Relaxed structures from a DFT study of an ordered monolayer of the aminosilane C15H35NOSi (O-H* + R-SiMe2(NMe2) → O-SiMe2R* + HNMe2, R = 11-hydroxyundecyl) on α-quartz SiO2(0001) with 9.7 geminal silanols per nm²

They can include metastable forms, forms that only their symmetry keeps from distorting, and reference structures, such as a clean host or a free molecule. Many lattices were held, and may come from another functional. Learned potentials proposed many of the starting structures, and made any amorphous part.

A slab (26 C, 68 H, 38 O and 17 Si atoms), relaxed in rev-vdW-DF2 with the first 24 atoms held:
149
Lattice="-8.2789 -1.5933 0 5.5193 -6.3731 0 0 0 48" pbc="T T F"
H -2.756 -7.263 1.009
O -2.461 -6.338 1
H 0.924 -4.077 1.009
O 1.218 -3.152 1
H -3.676 -2.483 1.009
O -3.381 -1.558 1
H -0.725 -6.367 1.192
H -5.324 -4.774 1.192
H -1.645 -1.588 1.192
O 0.182 -6.099 1.441
O -4.417 -4.506 1.441
O -0.738 -1.32 1.441
Si 1.347 -6.998 2.098
Si -3.253 -5.405 2.098
Si 0.427 -2.218 2.098
O 2.318 -5.86 2.697
O -2.282 -4.266 2.697
O -6.881 -2.673 2.697
O -3.629 -6.429 3.291
O 0.051 -3.242 3.291
O -4.549 -1.649 3.291
Si 3.385 -5.634 3.89
Si -1.215 -4.04 3.89
Si -5.814 -2.447 3.89
O -0.678 -5.457 4.478
O -5.339 -3.883 4.486
O -1.647 -0.674 4.526
O 2.647 -4.819 5.094
O -1.913 -3.199 5.11
O -6.479 -1.629 5.125
Si -1.012 -6.485 5.696
Si 2.589 -3.317 5.701
Si -1.947 -1.701 5.76
O -2.531 -6.249 6.22
O 1.132 -3.065 6.363
O -3.393 -1.423 6.462
O 0.048 -6.263 6.913
O -4.597 -4.723 6.891
O -0.823 -1.478 6.923
Si -3.234 -5.41 7.419
Si 1.361 -6.921 7.617
Si 0.453 -2.229 7.592
O -2.244 -4.23 7.924
O 2.33 -5.761 8.24
O -6.761 -2.778 8.238
O -3.51 -6.406 8.676
O 0.024 -3.228 8.807
O -4.586 -1.487 8.88
Si -1.288 -4.081 9.235
Si 3.553 -5.679 9.334
Si -5.738 -2.475 9.468
O -0.704 -5.492 9.795
O -1.357 -0.732 9.761
H -1.263 -6.262 10.022
O -4.848 -3.738 10.03
H -1.837 -1.557 10.034
H -5.139 -4.667 10.229
H -3.134 -3.402 10.317
O -2.152 -3.23 10.365
O 3.115 -4.783 10.652
O -6.552 -1.766 10.7
H 1.076 -7.032 11.431
H 1.254 -2.905 11.432
H 0.044 -4.191 11.486
C 0.914 -3.78 12.005
Si 2.304 -5.006 12.119
H 4.453 -6.526 12.214
H -0.516 -1.822 12.177
H -2.92 -1.116 12.246
C 1.762 -6.778 12.252
Si -6.921 -1.731 12.35
H -2.408 -5.867 12.439
H -0.665 -5.74 12.382
C -0.339 -0.846 12.639
H -4.754 -2.943 12.796
C -1.478 -6.293 12.865
H 0.582 -3.427 12.987
H 1.232 -6.904 13.208
H -4.517 -5.117 13.418
C -5.67 -2.706 13.357
C 3.329 -4.516 13.625
H -6.127 -3.645 13.692
H -0.53 -0.933 13.725
H 4.178 -5.189 13.794
H -0.948 -3.922 14.151
H -2.669 -4.245 14.261
H -5.376 -2.147 14.261
C -1.439 -6.013 14.38
C -1.692 -4.535 14.691
H 1.436 -4.126 14.663
H -0.453 -6.308 14.793
H -2.185 -6.63 14.922
C 2.466 -4.443 14.908
H 2.36 -5.455 15.34
H -4.592 -4.336 15.462
H -2.945 -2.448 15.849
H 1.206 -2.285 15.918
H -1.222 -2.061 15.867
C -5.264 -5.052 15.964
C -1.669 -4.158 16.171
C -1.994 -2.675 16.373
H -0.676 -4.389 16.606
H -4.639 -5.586 16.705
H -2.401 -4.775 16.727
C 1.925 -2.655 16.677
H -5.218 -2.416 16.761
H -7.624 -1.884 17.306
H 2.019 -7 17.427
H 3.715 -6.5 17.45
H 1.341 -3.308 17.354
C -5.812 -3.048 17.451
C -2.116 -2.234 17.83
C -2.543 -0.772 17.966
H -0.347 -6.678 18.115
C -6.908 -2.202 18.091
H -5.104 -3.392 18.23
H -2.851 -2.879 18.347
H -1.15 -2.389 18.348
C -0.873 -7.341 18.83
H -2.767 -6.305 18.768
H 0.791 -1.235 18.796
H 3.059 -4.578 18.931
H 1.374 -5.109 18.998
C 2.814 -6.668 19.41
C -1.995 -6.57 19.518
C 2.354 -5.213 19.503
H -1.069 -4.61 19.528
H -5.642 -1.277 19.583
H -3.427 -0.946 19.937
H -1.741 -0.405 19.942
H -3.497 -4.358 20.129
H -2.493 -7.242 20.245
C -1.555 -5.299 20.244
H -5.809 -4.234 20.218
H 0.806 -3.091 20.652
C 2.259 -4.675 20.931
C -2.748 -4.609 20.903
H -0.794 -5.551 21.006
C 1.864 -3.196 20.96
H -1.9 -2.614 21.014
H 3.233 -4.794 21.437
H 1.53 -5.261 21.52
H -3.237 -5.312 21.6
C -2.413 -3.344 21.666
O -3.669 -2.789 22.13
O 1.986 -2.593 22.249
H -5.399 -3.784 22.315
H -1.752 -3.564 22.524
H -3.489 -2.027 22.709

A slab (26 C, 68 H, 38 O and 17 Si atoms), relaxed in rev-vdW-DF2 with the first 24 atoms held:
149
Lattice="-8.2789 -1.5933 0 5.5193 -6.3731 0 0 0 48" pbc="T T F"
H -2.756 -7.263 1.009
O -2.461 -6.338 1
H 0.924 -4.077 1.009
O 1.218 -3.152 1
H -3.676 -2.483 1.009
O -3.381 -1.558 1
H -0.725 -6.367 1.192
H -5.324 -4.774 1.192
H -1.645 -1.588 1.192
O 0.182 -6.099 1.441
O -4.417 -4.506 1.441
O -0.738 -1.32 1.441
Si 1.347 -6.998 2.098
Si -3.253 -5.405 2.098
Si 0.427 -2.218 2.098
O 2.318 -5.86 2.697
O -2.282 -4.266 2.697
O -6.881 -2.673 2.697
O -3.629 -6.429 3.291
O 0.051 -3.242 3.291
O -4.549 -1.649 3.291
Si 3.385 -5.634 3.89
Si -1.215 -4.04 3.89
Si -5.814 -2.447 3.89
O -0.717 -5.46 4.507
O -5.314 -3.881 4.478
O -1.672 -0.698 4.48
O 2.683 -4.828 5.116
O -1.907 -3.199 5.121
O -6.472 -1.631 5.128
Si -1.01 -6.497 5.73
Si 2.655 -3.316 5.703
Si -1.934 -1.692 5.74
O -2.504 -6.322 6.336
O 1.177 -3.084 6.339
O -3.341 -1.42 6.52
O -0.77 -1.402 6.842
O 0.099 -6.258 6.905
O -4.506 -4.718 6.867
Si -3.208 -5.445 7.516
Si 0.517 -2.138 7.489
Si 1.379 -6.925 7.648
O -2.126 -4.338 8.011
O -6.651 -2.685 8.033
O 2.273 -5.749 8.363
O -3.601 -6.412 8.765
O 0.054 -3.007 8.779
O -4.586 -1.45 8.934
Si -1.151 -3.978 9.266
Si -5.676 -2.592 9.341
Si 3.455 -5.603 9.51
O -4.686 -3.873 9.635
H 0.568 -5.271 9.689
O -0.387 -5.278 9.9
H -5.06 -4.679 10.08
H -3.077 -3.395 10.2
H -1.867 -1.499 10.227
O -1.493 -0.582 10.159
O -2.11 -3.201 10.365
H -2.397 -6.252 10.741
O 2.858 -4.622 10.706
O -6.574 -2.365 10.667
H 1.087 -6.703 11.358
C -2.177 -6.377 11.805
Si -6.532 -1.425 12.047
H 0.662 -2.957 12.052
C 0.76 -7.271 12.239
H -1.783 -5.427 12.19
H -3.617 -4.445 12.214
H -3.106 -6.608 12.332
H 0.204 -4.658 12.268
Si 2.686 -4.341 12.387
H -4.071 -1.746 12.367
C 0.889 -3.876 12.617
H -5.059 -3.552 12.631
H 3.294 -6.75 12.839
C -4.502 -4.467 12.866
H 0.856 -6.623 13.118
C 3.199 -5.828 13.43
H 0.077 -0.957 13.471
C -7.152 -2.251 13.634
H 0.679 -3.676 13.682
H 4.156 -5.648 13.937
H -6.619 -3.163 13.937
H -1.984 -3.886 13.975
H 2.452 -6 14.221
H -3.046 -2.499 14.204
C -4.044 -4.43 14.339
H -1.625 -6.547 14.366
C -2.836 -3.517 14.58
H -3.77 -5.44 14.695
C -1.521 -7.574 14.77
H -4.901 -1.535 14.827
H -4.883 -4.11 14.989
H -2.358 -7.688 15.484
H 0.196 -5.538 15.526
C -5.712 -1.287 15.532
H -0.308 -3.062 15.755
H -1.299 -1.602 15.804
C -2.423 -3.436 16.05
H 2.303 -6.778 16.235
H -5.752 -2.128 16.248
C 0.18 -6.371 16.26
C -1.166 -2.594 16.28
H -2.259 -4.458 16.445
H -3.259 -3.012 16.64
H 1.951 -4.332 16.792
C 1.536 -6.446 16.96
H -0.605 -6.106 16.996
H 0.304 -0.587 17.443
H 4.113 -5.39 17.454
H 1.297 -2.048 17.46
C 1.968 -5.118 17.574
H -4.014 -0.853 17.745
C -0.813 -2.402 17.756
C 0.441 -1.555 17.962
H -4.587 -4.612 18.134
C 3.352 -5.148 18.222
H -0.678 -3.392 18.232
H 1.221 -4.806 18.331
H -1.664 -1.925 18.277
H -2.419 -5.601 18.922
C -4.581 -5.417 18.895
H -0.938 -7.381 19.014
H 3.396 -5.967 18.967
H -5.409 -2.429 18.971
C 0.805 -1.277 19.421
H -3.037 -3.245 19.536
C -6.245 -1.965 19.529
C -3.242 -5.392 19.634
H 2.893 -3.568 19.612
H -0.055 -0.822 19.946
H 0.996 -2.228 19.953
H -3.848 -1.095 20.185
C -3.017 -4.038 20.306
H -3.219 -6.203 20.388
H -0.854 -4.113 20.448
H 0.703 -6.118 20.849
C 0.975 -7.18 20.996
H -3.863 -3.838 20.989
C -5.785 -1.689 20.961
C -1.724 -3.904 21.097
H -5.548 -2.643 21.464
H -1.076 -7.598 21.551
O -1.533 -2.578 21.597
H -1.704 -4.645 21.924
H -2.383 -2.247 21.97
O -3.881 -0.975 22.273
H 2.206 -6.572 22.436

A slab (26 C, 68 H, 38 O and 17 Si atoms), relaxed in rev-vdW-DF2 with the first 24 atoms held:
149
Lattice="-8.2789 -1.5933 0 5.5193 -6.3731 0 0 0 48" pbc="T T F"
H -2.756 -7.263 1.009
O -2.461 -6.338 1
H 0.924 -4.077 1.009
O 1.218 -3.152 1
H -3.676 -2.483 1.009
O -3.381 -1.558 1
H -0.725 -6.367 1.192
H -5.324 -4.774 1.192
H -1.645 -1.588 1.192
O 0.182 -6.099 1.441
O -4.417 -4.506 1.441
O -0.738 -1.32 1.441
Si 1.347 -6.998 2.098
Si -3.253 -5.405 2.098
Si 0.427 -2.218 2.098
O 2.318 -5.86 2.697
O -2.282 -4.266 2.697
O -6.881 -2.673 2.697
O -3.629 -6.429 3.291
O 0.051 -3.242 3.291
O -4.549 -1.649 3.291
Si 3.385 -5.634 3.89
Si -1.215 -4.04 3.89
Si -5.814 -2.447 3.89
O -0.721 -5.467 4.486
O -5.305 -3.88 4.468
O -1.686 -0.691 4.514
O 2.677 -4.822 5.107
O -1.909 -3.203 5.12
O -6.46 -1.631 5.136
Si -1.002 -6.491 5.721
Si 2.656 -3.311 5.695
Si -1.943 -1.706 5.762
O -2.491 -6.32 6.342
O 1.178 -3.066 6.319
O -3.36 -1.467 6.55
O 0.127 -6.209 6.87
O -4.508 -4.712 6.86
O -0.788 -1.434 6.878
Si -3.197 -5.419 7.505
Si 0.518 -2.162 7.501
Si 1.398 -6.884 7.629
O -2.12 -4.287 7.957
O -6.669 -2.686 8.044
O 2.353 -5.747 8.298
O -3.575 -6.354 8.781
O 0.099 -3.078 8.774
O -4.716 -1.28 8.96
Si -1.162 -3.987 9.246
Si -5.722 -2.521 9.363
H -0.079 -6.003 9.488
Si 3.461 -5.544 9.507
O -4.67 -3.745 9.659
O -0.587 -5.32 9.966
H -5.017 -4.589 10.064
H -3.05 -3.316 10.2
H -1.826 -1.452 10.208
O -1.521 -0.507 10.218
O -2.076 -3.129 10.321
O 2.882 -4.527 10.674
O -6.643 -2.281 10.668
H -2.569 -6.191 10.902
H 0.993 -6.634 11.427
C -2.259 -6.334 11.94
H 0.625 -2.891 11.971
H 0.191 -4.604 12.113
Si -6.617 -1.398 12.094
H -3.663 -4.362 12.213
C 0.668 -7.226 12.293
H -1.802 -5.396 12.284
Si 2.647 -4.273 12.351
H -4.145 -1.686 12.418
C 0.842 -3.822 12.52
H -3.137 -6.535 12.556
H -5.107 -3.488 12.665
H 3.203 -6.691 12.833
C -4.544 -4.407 12.87
H 0.741 -6.584 13.179
C 3.104 -5.766 13.417
H -0.012 -0.973 13.474
H 0.579 -3.658 13.58
C -7.239 -2.28 13.65
H -6.713 -3.203 13.927
H 4.043 -5.608 13.963
H -2.028 -3.818 13.98
H 2.325 -5.919 14.18
C -4.077 -4.406 14.339
H -3.107 -2.455 14.271
H -1.735 -6.603 14.453
C -2.881 -3.485 14.605
H -3.783 -5.422 14.659
C -1.61 -7.64 14.819
H -4.986 -1.577 14.842
H -4.917 -4.124 15.005
H -2.438 -7.793 15.537
H 0.079 -5.6 15.605
C -5.792 -1.356 15.563
H -0.348 -3.067 15.778
H -1.344 -1.613 15.881
C -2.458 -3.456 16.075
H 2.221 -6.826 16.218
C 0.096 -6.453 16.316
C -1.202 -2.619 16.324
H -5.81 -2.213 16.261
H -2.287 -4.492 16.43
H -3.292 -3.059 16.686
H 1.866 -4.404 16.857
C 1.472 -6.526 16.976
H -0.675 -6.222 17.078
H 4.046 -5.495 17.426
H 1.27 -2.113 17.488
H 0.282 -0.649 17.525
C 1.908 -5.211 17.616
H -4.044 -0.955 17.738
C -0.835 -2.47 17.802
C 0.423 -1.631 18.016
C 3.311 -5.257 18.22
H -4.595 -4.725 18.151
H -0.696 -3.473 18.25
H -1.68 -2.006 18.346
H 1.182 -4.927 18.403
H -2.429 -5.754 18.879
C -4.587 -5.54 18.902
H 3.371 -6.086 18.952
H -5.405 -2.557 18.999
H -0.913 -7.497 19.111
C 0.812 -1.394 19.475
C -3.234 -5.553 19.613
H 2.906 -3.686 19.638
H -2.98 -3.409 19.576
C -6.225 -2.102 19.588
H 0.996 -2.36 19.98
H -0.034 -0.94 20.022
H -3.797 -1.299 20.243
H -3.208 -6.386 20.343
C -2.973 -4.225 20.32
H -0.81 -4.351 20.447
H 0.778 -6.324 20.946
H -3.809 -4.026 21.016
C -5.737 -1.882 21.02
C -1.673 -4.147 21.107
C -4.484 -1.019 21.067
H -5.506 -2.856 21.485
H -6.53 -1.427 21.639
O -1.451 -2.845 21.656
H -1.666 -4.919 21.906
H -2.299 -2.503 22.023
O -3.813 -1.226 22.334
H 2.264 -6.823 22.524

A slab (26 C, 72 H, 50 O and 22 Si atoms), relaxed in rev-vdW-DF2 with the first 32 atoms held:
170
Lattice="1.8398 -9.5597 0 8.2789 1.5933 0 0 0 48" pbc="T T F"
H 1.844 -8.857 1.009
O 2.138 -7.931 1
H 5.523 -5.67 1.009
O 5.818 -4.745 1
H 0.924 -4.077 1.009
O 1.219 -3.152 1
H 4.603 -0.89 1.009
O 4.898 0.035 1
H 3.874 -7.961 1.192
H 7.554 -4.774 1.192
H 2.955 -3.181 1.192
H 6.634 0.006 1.192
O 4.781 -7.693 1.441
O 8.461 -4.506 1.441
O 3.861 -2.913 1.441
O 7.541 0.274 1.441
Si 5.946 -8.591 2.098
Si 1.347 -6.998 2.098
Si 5.026 -3.811 2.098
Si 0.427 -2.218 2.098
O 6.917 -7.453 2.697
O 2.318 -5.86 2.697
O 5.997 -2.673 2.697
O 1.398 -1.08 2.697
O 9.25 -6.429 3.291
O 4.65 -4.835 3.291
O 8.33 -1.649 3.291
O 3.73 -0.056 3.291
Si 7.984 -7.227 3.89
Si 3.385 -5.634 3.89
Si 7.064 -2.447 3.89
Si 2.465 -0.854 3.89
O 3.888 -7.064 4.467
O 7.559 -3.87 4.5
O 2.934 -2.287 4.499
O 6.634 0.91 4.505
O 7.298 -6.409 5.116
O 2.674 -4.834 5.109
O 6.358 -1.614 5.105
O 1.791 -0.012 5.124
Si 3.594 -8.056 5.723
Si 7.238 -4.904 5.718
Si 2.603 -3.329 5.709
Si 6.332 -0.116 5.736
O 5.736 -4.701 6.31
O 1.115 -3.138 6.327
O 2.143 -7.775 6.404
O 4.879 0.142 6.425
O 4.724 -7.779 6.866
O 8.325 -4.68 6.912
O 3.694 -3.125 6.898
O 7.457 0.1 6.897
Si 5.032 -3.824 7.487
Si 0.465 -2.254 7.533
Si 6.015 -8.475 7.56
Si 1.392 -6.905 7.568
O 6.065 -2.667 7.967
O 7.074 -7.39 8.149
O 1.591 -1.207 8.054
O 2.348 -5.726 8.155
O 9.321 -6.263 8.843
O 4.686 -4.734 8.795
O 8.318 -1.587 8.807
O 3.685 0.23 8.853
Si 7.01 -2.439 9.276
Si 2.496 -0.764 9.336
Si 8.138 -7.241 9.385
Si 3.377 -5.506 9.412
O 7.105 0.961 9.826
O 7.598 -3.796 9.95
O 3.903 -6.842 10.146
O 3.358 -1.954 10.053
H 6.652 0.11 10.093
H 3.507 -7.748 10.166
H 7.084 -4.605 10.15
H 3.029 -2.893 10.151
H 5.15 -1.631 10.28
O 6.137 -1.497 10.329
H 0.531 -0.218 10.266
O 1.489 0.034 10.372
O 2.709 -4.469 10.502
O 7.408 -6.592 10.69
H 0.801 -2.436 11.635
H 8.152 -2.361 11.79
H 4.304 0.369 11.989
H 4.949 -7.872 12.089
Si 2.289 -4.367 12.148
H 1.353 -6.659 12.202
C 0.706 -3.375 12.207
Si 7.266 -7.003 12.33
H 4.558 -3.431 12.357
C 5.892 -8.25 12.507
H 7.306 -4.575 12.484
H 9.768 -7.281 12.671
H 7.067 0.718 12.698
H 3.05 -6.648 12.753
C 2.094 -6.102 12.796
H 2.874 -1.482 12.837
C 8.843 -7.781 12.994
H 5.748 -5.222 12.963
C 3.696 -3.484 13.049
C 6.835 -5.351 13.116
H 8.716 -1.507 13.238
H 5.735 -8.497 13.57
C 3.388 -2.085 13.606
H 1.76 -6.085 13.847
H 4.335 -1.554 13.819
H 4.021 -4.144 13.875
H 8.819 -7.748 14.099
H 7.04 -2.955 14.062
H 1.62 -0.243 14.285
C 7.179 -5.04 14.583
H 8.262 -5.182 14.754
H 1.717 -2.854 14.751
C 6.789 -3.595 14.929
C 2.527 -2.114 14.876
H 5.69 -3.53 15.027
H 4.127 -7.48 15.165
C 1.918 -0.749 15.223
H 6.671 -5.747 15.267
H 7.185 -0.973 15.411
H 3.84 0.222 15.579
H 3.131 -2.486 15.725
H 0.983 -0.888 15.795
C 2.832 0.173 16.035
H 8.531 -3.007 16.084
C 4.09 -7.978 16.155
C 7.425 -2.976 16.173
H 4.42 -5.169 16.277
C 6.962 -1.527 16.346
H 3.012 -8.054 16.406
H 5.858 -1.511 16.441
H 7.072 1.13 16.598
H 5.86 -7.046 17.002
H 2.984 -0.258 17.044
H 7.169 -3.566 17.073
C 4.771 -7.095 17.198
C 4.188 -5.682 17.231
H 3.082 -5.748 17.273
H 8.671 -0.727 17.409
H 4.399 -2.898 17.453
C 7.569 -0.76 17.52
H 9.074 -6.152 17.569
C 7.009 0.664 17.603
H 5.932 0.61 17.85
H 4.668 -7.565 18.196
C 4.674 -4.829 18.403
H 5.78 -4.779 18.389
H 2.985 -3.482 18.361
C 4.09 -3.417 18.378
H 0.523 0.008 18.373
H 1.037 -5.379 18.471
H 7.373 -1.294 18.469
C 9.559 -7.987 18.606
C 9.007 -6.558 18.598
H 7.928 -6.584 18.846
H 2.537 -7.197 19.33
H 4.394 -5.323 19.352
C 9.204 -4.188 19.491
O 3.963 -1.24 19.529
C 1.456 -7.208 19.559
C 4.508 -2.573 19.572
H 5.602 -2.435 19.587
H 2.992 -1.316 19.595
H 7.629 1.147 19.623
H 8.122 -4.168 19.734
O 1.645 -4.862 20.333
H 4.218 -3.08 20.513
H 9.635 -5.993 20.595
H 1.56 -5.165 21.256

A slab (26 C, 72 H, 50 O and 22 Si atoms), relaxed in rev-vdW-DF2 with the first 32 atoms held:
170
Lattice="-1.8398 9.5597 0 -9.1988 3.1866 0 0 0 48" pbc="T T F"
H -4.596 2.296 1.009
O -4.301 3.221 1
H -9.195 3.89 1.009
O -8.9 4.815 1
H -5.516 7.076 1.009
O -5.221 8.001 1
H -10.115 8.669 1.009
O -9.82 9.595 1
H -2.565 3.192 1.192
H -7.164 4.786 1.192
H -3.485 7.972 1.192
H -8.084 9.565 1.192
O -1.658 3.46 1.441
O -6.257 5.053 1.441
O -2.578 8.24 1.441
O -7.177 9.833 1.441
Si -0.493 2.562 2.098
Si -5.092 4.155 2.098
Si -1.413 7.341 2.098
Si -6.012 8.935 2.098
O -4.122 5.293 2.697
O -8.721 6.887 2.697
O -5.041 10.073 2.697
O -9.641 11.666 2.697
O -0.869 1.538 3.291
O -5.468 3.131 3.291
O -1.789 6.317 3.291
O -6.388 7.911 3.291
Si -2.135 0.739 3.89
Si -6.734 2.333 3.89
Si -3.054 5.519 3.89
Si -7.654 7.112 3.89
O -2.591 4.084 4.481
O -7.161 5.684 4.504
O -3.463 8.886 4.518
O -8.103 10.456 4.473
O -2.816 1.563 5.123
O -7.457 3.138 5.104
O -3.745 6.361 5.115
O -8.312 7.94 5.123
Si -2.883 3.071 5.72
Si -7.514 4.642 5.707
Si -8.35 9.447 5.725
Si -3.741 7.86 5.755
O -9.004 4.886 6.317
O -4.366 3.249 6.368
O -9.809 9.596 6.426
O -5.165 8.169 6.479
O -7.2 9.777 6.827
O -1.755 3.376 6.861
O -6.443 4.791 6.924
O -2.6 8.029 6.91
Si -5.104 4.112 7.536
Si -9.606 5.88 7.465
Si -5.907 9.135 7.567
Si -10.538 10.459 7.597
O -8.447 6.94 7.889
O -4.092 5.283 8.019
O -4.915 10.291 8.158
O -9.466 11.493 8.218
O -0.817 1.91 8.828
O -1.823 6.312 8.841
O -5.454 3.21 8.857
O -6.407 8.306 8.866
Si -7.655 7.339 9.277
Si -2.017 0.956 9.386
Si -3.234 5.64 9.354
Si -6.793 2.519 9.492
H -9.479 8.542 9.82
O -3.051 9.178 9.866
H -8.712 3.455 10.121
O -6.866 6.154 10.076
H -3.517 8.308 10.067
H -3.038 3.442 10.214
O -7.748 3.683 10.18
H -7.275 5.247 10.199
H -5.051 6.624 10.249
O -4.071 6.785 10.202
O -2.856 4.404 10.316
O -8.739 8.064 10.252
O -8.235 10.993 10.619
O -2.719 1.7 10.666
H -1.998 7.382 11.606
H -1.322 5.729 11.693
H -8.923 5.068 11.948
H -9.627 6.705 11.953
C -10.489 9.917 12.139
H -7.359 8.665 12.236
Si -8.775 10.654 12.19
Si -2.204 1.785 12.3
C -0.494 2.519 12.408
H -4.778 8.978 12.512
H -3.034 9.163 12.543
H -6.341 3.476 12.818
H -3.35 3.922 12.811
C -7.601 9.429 12.996
C -3.968 9.587 12.955
H -8.056 3.129 13.102
H -4.424 2.549 13.191
C -7.042 2.702 13.167
C -3.385 2.899 13.219
H -1.672 6.631 13.167
H -6.653 9.917 13.269
H -9.438 5.797 13.479
H -7.385 6.804 13.772
H -4.096 7.278 14.048
H -9.247 8.435 14.038
H -6.827 2.512 14.233
C -8.202 8.736 14.237
H -3.075 2.943 14.278
H -2.492 7.813 14.539
C -3.962 9.375 14.482
C -7.429 7.48 14.648
C -3.566 7.924 14.776
H -6.381 7.742 14.877
H -4.961 9.599 14.903
H -1.418 0.51 14.981
H -7.82 4.747 15.031
H -8.247 9.446 15.088
H -4.085 5.389 15.34
H -9.147 6.709 15.729
C -8.042 6.73 15.835
C -7.527 5.294 15.947
H -6.42 5.299 15.944
H -2.441 5.702 15.893
C -3.506 5.853 16.163
C -3.812 7.354 16.171
H -9.994 12.133 16.243
H -4.194 3.22 16.449
H -4.866 7.515 16.467
H -7.844 7.284 16.774
H -6.557 2.945 16.903
H -3.193 7.875 16.925
H -2.512 3.428 16.95
C -7.642 3.036 17.11
C -8.021 4.52 17.171
C -3.559 3.589 17.279
H -9.123 4.613 17.253
H -10.055 9.896 17.367
H -6.054 10.488 17.423
C -3.805 5.09 17.451
H -4.859 5.257 17.748
H -2.55 1.084 18.009
H -8.424 10.185 17.982
H -7.613 4.975 18.095
C -9.496 10.307 18.231
C -3.607 1.254 18.292
H -3.184 5.482 18.279
H -6.215 8.199 18.331
H -0.915 4.457 18.385
C -9.817 11.798 18.37
C -3.83 2.75 18.524
H -1.692 8.733 18.612
H -4.874 2.916 18.858
H -4.596 8.212 19.088
H -7.425 2.657 19.233
H -8.511 7.799 19.16
C -9.586 7.998 19.295
C -5.66 8.475 19.253
H -3.179 3.087 19.352
C -9.827 9.491 19.483
C -5.804 9.964 19.511
H -1.693 6.466 19.746
H -6.85 10.16 19.81
H -6.068 6.82 20.265
H -9.234 9.846 20.345
O -9.964 7.211 20.434
O -6.191 7.779 20.388
H -5.174 10.246 20.372
H -1.661 4.294 20.709
